Relaxed crystal structures

K2InIO6 (Fm-3m), relaxed in r2SCAN:
{"group": "Fm-3m", "cell": {"a": 8.054}, "sites": [["K", "8c", 0.25, 0.25, 0.25], ["In", "4a", 0, 0, 0], ["I", "4b", 0.5, 0.5, 0.5], ["O", "24e", 0.2669, 0, 0]]}

BaSrInTaO6 (R3), relaxed in r2SCAN:
{"group": "R3", "cell": {"a": 5.825, "c": 14.205}, "sites": [["Ba", "3a", 0, 0, 0.25], ["Sr", "3a", 0, 0, 0.7499], ["In", "3a", 0, 0, 0.0005], ["Ta", "3a", 0, 0, 0.5], ["O", "9b", 0.2257, 0.3483, 0.0862], ["O", "9b", 0.7933, 0.6527, 0.9133]]}

Ba3SrIn2Ta2O12 (Pn-3m), relaxed in r2SCAN:
{"group": "Pn-3m", "origin": 2, "cell": {"a": 8.272}, "sites": [["Sr", "2a", 0.25, 0.25, 0.25], ["Ba", "6d", 0.25, 0.75, 0.75], ["In", "4b", 0, 0, 0], ["Ta", "4c", 0.5, 0.5, 0.5], ["O", "24k", 0.0015, 0.0015, 0.26]]}

Na3In2V3O12 (Ia-3d), relaxed in r2SCAN:
{"group": "Ia-3d", "cell": {"a": 12.666}, "sites": [["Na", "24c", 0.125, 0, 0.25], ["In", "16a", 0, 0, 0], ["V", "24d", 0.375, 0, 0.25], ["O", "96h", 0.0414, 0.0508, 0.6564]]}

BaLaInTiO6 (R3), relaxed in r2SCAN:
{"group": "R3", "cell": {"a": 5.739, "c": 14.166}, "sites": [["Ba", "3a", 0, 0, 0.25], ["La", "3a", 0, 0, 0.7594], ["In", "3a", 0, 0, -0.0002], ["Ti", "3a", 0, 0, 0.4999], ["O", "9b", 0.2545, 0.3506, 0.0813], ["O", "9b", 0.7914, 0.6581, 0.9049]]}

Ba2InVO6 (Fm-3m), relaxed in r2SCAN:
{"group": "Fm-3m", "cell": {"a": 8.116}, "sites": [["Ba", "8c", 0.25, 0.25, 0.25], ["In", "4a", 0, 0, 0], ["V", "4b", 0.5, 0.5, 0.5], ["O", "24e", 0.2668, 0, 0]]}

Ra2InNbO6 (Fm-3m), relaxed in r2SCAN:
{"group": "Fm-3m", "cell": {"a": 8.398}, "sites": [["Ra", "8c", 0.25, 0.25, 0.25], ["In", "4a", 0, 0, 0], ["Nb", "4b", 0.5, 0.5, 0.5], ["O", "24e", 0.2613, 0, 0]]}
